Relaxed structures: P4/nmm LaOF(001) on P4mm BaTiO3(100)

1 cell of LaOF(001) on 1 of BaTiO3(100), with [010] along [010]; the film is strained by −0.5% and −2.0% in the plane and +1.1% along its normal. The learned potential PET-MAD placed the film on the substrate, for up to three pairs of terminations. DFT then relaxed up to 6 Å on each side of the interface, with the rest of the substrate held and the rest of the film rigid, and the same atoms of each slab alone.

The interface (5 Ba, 8 F, 8 La, 23 O and 5 Ti atoms), relaxed in r2SCAN+rVV10:
49
Lattice="3.9762 0 0 0 4.0379 0 0 0 56" pbc="T T F"
Ba 0.01 0.02 7.134
O 1.981 1.968 7.089
O 3.968 1.98 8.999
Ti 2.004 2.074 8.982
O 1.986 3.969 8.992
Ba 0.004 0.014 11.039
O 1.986 1.972 11.029
O 0 1.974 12.999
Ti 1.988 2.087 12.999
O 1.988 3.953 12.999
Ba 0 0.013 14.988
O 1.988 1.974 14.988
O 0 1.974 16.976
Ti 1.988 2.087 16.976
O 1.988 3.953 16.976
Ba 0 0.013 18.964
O 1.988 1.974 18.964
Ti 1.925 2.097 20.944
O 0.041 1.971 20.952
O 2.001 3.943 20.952
O 2.013 1.964 22.932
Ba 3.951 0.015 22.977
Ti 1.905 2.101 24.87
O 0.064 1.95 24.953
O 2.014 3.92 24.964
F 2.063 1.894 26.775
La 0.007 4.009 27.412
O 0.027 1.973 28.668
O 2.008 3.983 28.68
La 2.011 1.969 29.934
F 0.025 1.964 31.6
F 2.013 3.985 31.585
La 0.024 3.983 33.25
O 0.025 1.964 34.517
O 2.013 3.985 34.529
La 2.013 1.965 35.796
F 2.013 3.985 37.446
F 0.025 1.964 37.461
La 0.024 3.983 39.111
O 0.025 1.964 40.378
O 2.013 3.985 40.389
La 2.013 1.965 41.657
F 0.025 1.964 43.322
F 2.013 3.985 43.307
La 0.022 3.982 44.986
O 0.029 1.965 46.14
O 2.016 3.984 46.38
La 2.01 1.963 47.551
F 0.026 1.96 48.931

The strained slab of P4/nmm LaOF(001) alone (8 F, 8 La and 8 O atoms), relaxed in r2SCAN+rVV10:
24
Lattice="3.9762 0 0 0 4.0379 0 0 0 36" pbc="T T F"
F 2.014 3.976 6.543
La 0.025 3.975 7.913
O 0.026 1.957 9.069
O 2.014 3.976 9.322
La 2.013 1.956 10.479
F 0.025 1.956 12.147
F 2.013 3.976 12.132
La 0.025 3.975 13.797
O 0.026 1.956 15.064
O 2.013 3.976 15.075
La 2.013 1.957 16.343
F 0.025 1.956 18.007
F 2.013 3.976 17.992
La 0.025 3.975 19.657
O 0.026 1.956 20.924
O 2.013 3.976 20.936
La 2.013 1.957 22.203
F 0.025 1.956 23.868
F 2.013 3.976 23.853
La 0.023 3.974 25.533
O 0.029 1.957 26.687
O 2.016 3.976 26.926
La 2.011 1.955 28.098
F 0.027 1.952 29.478

The interface (5 Ba, 8 F, 8 La, 23 O and 5 Ti atoms), relaxed in r2SCAN+rVV10:
49
Lattice="3.9762 0 0 0 4.0379 0 0 0 56" pbc="T T F"
O 0.096 1.929 6.645
O 2.035 3.887 6.667
Ti 1.912 2.096 6.777
Ba 3.957 0.009 8.578
O 2.011 1.966 8.657
O 0.048 1.962 10.645
O 2.007 3.935 10.647
Ti 1.919 2.101 10.663
Ba 0 0.013 12.631
O 1.988 1.974 12.631
O 0 1.974 14.619
Ti 1.988 2.087 14.619
O 1.988 3.953 14.619
Ba 0 0.013 16.607
O 1.988 1.974 16.607
O 0 1.974 18.595
Ti 1.988 2.087 18.595
O 1.988 3.953 18.595
Ba 0.002 0.011 20.562
O 1.986 1.974 20.582
O 3.969 1.981 22.58
Ti 2 2.078 22.613
O 1.986 3.961 22.579
Ba 0.002 0.005 24.428
O 1.987 1.988 24.577
F 3.97 0.186 26.93
La 1.989 1.953 27.714
O 0 2.013 28.983
O 1.987 4.011 28.958
La 3.975 4.019 30.23
F 3.975 2.004 31.885
F 1.987 4.022 31.9
La 1.986 2.003 33.55
O 3.975 2.004 34.829
O 1.987 4.022 34.817
La 3.975 4.023 36.096
F 3.975 2.004 37.746
F 1.987 4.022 37.761
La 1.986 2.003 39.41
O 3.975 2.004 40.689
O 1.987 4.022 40.677
La 3.975 4.023 41.956
F 3.975 2.004 43.606
F 1.987 4.022 43.621
La 1.984 2.002 45.286
O 1.991 4.022 46.44
O 0.002 2.004 46.68
La 3.973 4.021 47.851
F 1.988 4.018 49.231
